Relaxed surfaces of Ta3S8Se (P21/m)

Miller indices refer to the conventional cell with roughly a = 15.0 Å, b = 3.3 Å, c = 8.8 Å, beta = 97.2°. A slab's termination, or an adsorbate's site, needn't be the most stable one. Unless it was free, the lattice is the bulk crystal's, which may come from another functional.

A (100) slab (16 S, 2 Se and 6 Ta atoms), relaxed in r2SCAN+rVV10 with the first 10 atoms held:
24
Lattice="3.3518 0 0 0 8.9101 0 0 0 30.7136" pbc="T T F"
Se 0.838 8.143 12.35
S 2.514 4.935 13.195
Ta 2.514 0.591 13.854
S 0.838 2.443 14.13
S 0.838 8 14.873
S 2.514 4.763 15.845
S 2.514 1.272 16.515
Ta 0.838 3.104 16.716
S 0.838 7.58 17.656
S 2.514 4.491 17.958
S 0.838 0.9 7.334
Ta 2.514 1.308 9.041
S 0.838 3.169 9.351
S 0.838 8.591 9.966
S 2.514 5.348 11.115
S 2.514 1.854 11.611
Ta 0.838 3.651 11.858
Ta 2.514 0.119 18.848
S 0.838 1.941 18.987
S 0.838 7.379 19.73
S 2.514 4.148 20.524
S 2.514 0.764 21.315
Ta 0.838 2.643 21.556
Se 2.514 3.091 23.423

A (100) slab (16 S, 2 Se and 6 Ta atoms), relaxed in r2SCAN+rVV10 with the first 9 atoms held:
24
Lattice="3.3518 0 0 0 8.9101 0 0 0 28.8966" pbc="T T F"
S 0.838 8.593 11.689
S 2.514 5.395 12.311
S 2.514 1.985 13.199
Ta 0.838 3.879 13.413
Se 0.838 8.143 14.028
S 2.514 4.935 14.873
Ta 2.514 0.591 15.531
S 0.838 2.443 15.807
S 0.838 8 16.55
S 2.514 5.341 7.173
S 2.514 2.473 8.384
Ta 0.838 4.299 8.607
S 0.838 0.015 9.351
Se 2.514 5.77 9.983
Ta 2.514 1.259 10.675
S 0.838 3.102 10.916
S 2.514 4.815 17.631
S 2.514 1.302 18.028
Ta 0.838 3.091 18.374
S 0.838 7.655 18.835
S 2.514 4.433 19.686
Ta 2.514 8.887 20.232
S 0.838 1.811 20.598
S 0.838 7.789 21.617

A (10-1) slab (32 S, 4 Se and 12 Ta atoms), relaxed in r2SCAN+rVV10 with the first 28 atoms held:
48
Lattice="3.3518 0 0 0 16.5218 0 0 0 33.1781" pbc="T T F"
Ta 2.514 7.917 12.1
S 2.514 0.396 12.362
S 0.838 11.974 12.927
Ta 0.838 4.26 13.166
S 0.838 6.96 13.675
Se 2.514 2.323 13.759
Se 0.838 14.198 14.125
S 2.514 9.562 14.209
Ta 2.514 12.262 14.718
S 2.514 4.548 14.957
S 0.838 16.126 15.522
Ta 0.838 8.605 15.784
S 0.838 11.227 16.279
S 2.514 6.892 16.515
S 0.838 1.731 17.024
S 2.514 13.785 16.969
Ta 2.514 16.483 17.362
S 2.514 8.692 17.656
S 0.838 4.058 18.301
Ta 0.838 12.789 18.594
S 2.514 11.019 18.933
S 0.838 15.487 18.988
S 0.838 5.858 19.442
S 2.514 1.523 19.677
Ta 2.514 4.145 20.172
S 2.514 13.146 20.434
S 0.838 8.202 21
Ta 0.838 0.488 21.238
S 0.838 3.601 7.562
S 0.838 5.399 8.542
S 2.514 1.22 8.932
Ta 2.514 3.719 9.443
S 0.838 7.856 10.229
S 2.514 14.98 10.2
Ta 0.838 0.197 10.511
S 0.838 2.801 11.021
S 0.838 9.646 11.317
S 2.514 5.33 11.569
S 0.838 3.15 21.733
Se 2.514 15.061 21.828
S 2.514 5.721 22.211
Ta 2.514 8.462 22.764
S 2.514 0.814 23.022
Se 0.838 10.327 23.311
Ta 0.838 4.83 23.802
S 0.838 7.345 24.289
S 2.514 3.162 24.699
S 2.514 5.002 25.664

A (101) slab (32 S, 4 Se and 12 Ta atoms), relaxed in r2SCAN+rVV10 with the first 32 atoms held:
48
Lattice="3.3518 0 0 0 18.4733 0 0 0 34.2333" pbc="T T F"
Se 0.838 4.252 12.016
Ta 0.838 11.836 13.016
S 0.838 9.129 13.253
S 0.838 2.125 13.379
S 2.514 13.541 13.635
S 2.514 6.537 13.76
Ta 2.514 3.83 13.998
S 0.838 18.097 14.67
Se 2.514 11.413 14.997
Ta 0.838 7.473 15.42
S 0.838 4.691 15.66
S 0.838 16.225 15.688
S 2.514 9.255 16.003
S 2.514 2.073 16.11
Ta 2.514 17.903 16.522
S 2.514 6.909 17.132
S 0.838 13.978 17.101
Ta 0.838 2.984 17.712
S 0.838 0.341 18.124
S 0.838 11.632 18.23
S 2.514 4.662 18.545
S 2.514 16.196 18.573
Ta 2.514 13.414 18.813
Se 0.838 9.474 19.236
S 2.514 2.79 19.564
Ta 0.838 17.057 20.236
S 0.838 14.35 20.473
S 0.838 7.346 20.598
S 2.514 0.289 20.855
S 2.514 11.758 20.98
Ta 2.514 9.051 21.217
Se 2.514 16.635 22.217
S 0.838 13.345 7.869
S 0.838 10.676 8.673
Ta 2.514 12.425 9.38
S 0.838 8.736 9.718
S 0.838 6.512 10.971
S 0.838 13.396 10.952
S 2.514 10.848 11.418
Ta 2.514 8.241 11.594
Ta 0.838 12.646 22.639
S 0.838 10.039 22.816
S 2.514 7.491 23.281
S 2.514 14.375 23.263
S 2.514 12.151 24.516
Ta 0.838 8.462 24.854
S 2.514 10.211 25.56
S 2.514 7.542 26.364

A (001) slab (32 S, 4 Se and 12 Ta atoms), relaxed in r2SCAN+rVV10:
48
Lattice="3.3518 0 0 0 15.0906 0 0 0 29.7817" pbc="T T F"
Se 0.838 13.237 7.438
S 0.838 7.881 7.543
S 0.838 0.506 7.572
S 0.838 5.764 7.565
S 0.838 10.689 7.645
S 0.838 3.089 7.74
Ta 2.514 1.777 8.958
Ta 2.514 11.906 8.977
Ta 2.514 6.839 9.098
S 2.514 9.352 10
S 2.514 4.355 10.087
S 2.514 14.396 10.064
S 0.838 1.817 10.866
S 0.838 6.871 10.94
S 0.838 11.869 10.853
Ta 0.838 9.385 11.843
Ta 0.838 4.318 11.958
Ta 0.838 14.429 11.972
S 2.514 13.116 13.203
S 2.514 0.621 13.341
S 2.514 5.521 13.311
S 2.514 8.333 13.38
S 2.514 10.46 13.377
Se 2.514 2.991 13.489
Se 0.838 14.363 16.293
S 0.838 1.642 16.441
S 0.838 6.894 16.405
S 0.838 9.02 16.402
S 0.838 11.833 16.471
S 0.838 4.237 16.578
Ta 2.514 2.925 17.81
Ta 2.514 13.036 17.824
Ta 2.514 7.969 17.939
S 2.514 10.482 18.842
S 2.514 0.446 18.916
S 2.514 5.485 18.929
S 0.838 2.957 19.717
S 0.838 12.998 19.695
S 0.838 8.001 19.781
Ta 0.838 10.514 20.683
Ta 0.838 0.486 20.823
Ta 0.838 5.447 20.805
S 2.514 14.265 22.041
S 2.514 6.664 22.136
S 2.514 1.757 22.21
S 2.514 9.473 22.238
S 2.514 11.59 22.216
Se 2.514 4.116 22.344
